Relaxed crystal structures

Sc2ZrN (Immm), relaxed in r2SCAN+rVV10:
{"group": "Immm", "cell": {"a": 3.271, "b": 4.469, "c": 9.96}, "sites": [["Sc", "4i", 0, 0, 0.3476], ["Zr", "2a", 0, 0, 0], ["N", "2d", 0.5, 0, 0.5]]}

Y2ZrN (Immm), relaxed in r2SCAN+rVV10:
{"group": "Immm", "cell": {"a": 3.548, "b": 4.446, "c": 11.215}, "sites": [["Y", "4i", 0, 0, 0.3529], ["Zr", "2a", 0, 0, 0], ["N", "2d", 0.5, 0, 0.5]]}

Y2ThN (Immm), relaxed in r2SCAN+rVV10:
{"group": "Immm", "cell": {"a": 3.569, "b": 5.015, "c": 10.875}, "sites": [["Y", "4i", 0, 0, 0.3485], ["Th", "2a", 0, 0, 0], ["N", "2d", 0.5, 0, 0.5]]}

Y2TiN (Immm), relaxed in r2SCAN+rVV10:
{"group": "Immm", "cell": {"a": 3.537, "b": 4.048, "c": 11.666}, "sites": [["Y", "4i", 0, 0, 0.3591], ["Ti", "2a", 0, 0, 0], ["N", "2d", 0.5, 0, 0.5]]}

Sc2TiN (Immm), relaxed in r2SCAN+rVV10:
{"group": "Immm", "cell": {"a": 3.265, "b": 4.071, "c": 10.142}, "sites": [["Sc", "4i", 0, 0, 0.3519], ["Ti", "2a", 0, 0, 0], ["N", "2d", 0.5, 0, 0.5]]}

Sc2HfN (Immm), relaxed in r2SCAN+rVV10:
{"group": "Immm", "cell": {"a": 3.291, "b": 4.373, "c": 9.981}, "sites": [["Sc", "4i", 0, 0, 0.3479], ["Hf", "2a", 0, 0, 0], ["N", "2d", 0.5, 0, 0.5]]}

La2ZrN (Immm), relaxed in r2SCAN+rVV10:
{"group": "Immm", "cell": {"a": 3.749, "b": 4.42, "c": 12.451}, "sites": [["La", "4i", 0, 0, 0.3592], ["Zr", "2a", 0, 0, 0], ["N", "2d", 0.5, 0, 0.5]]}
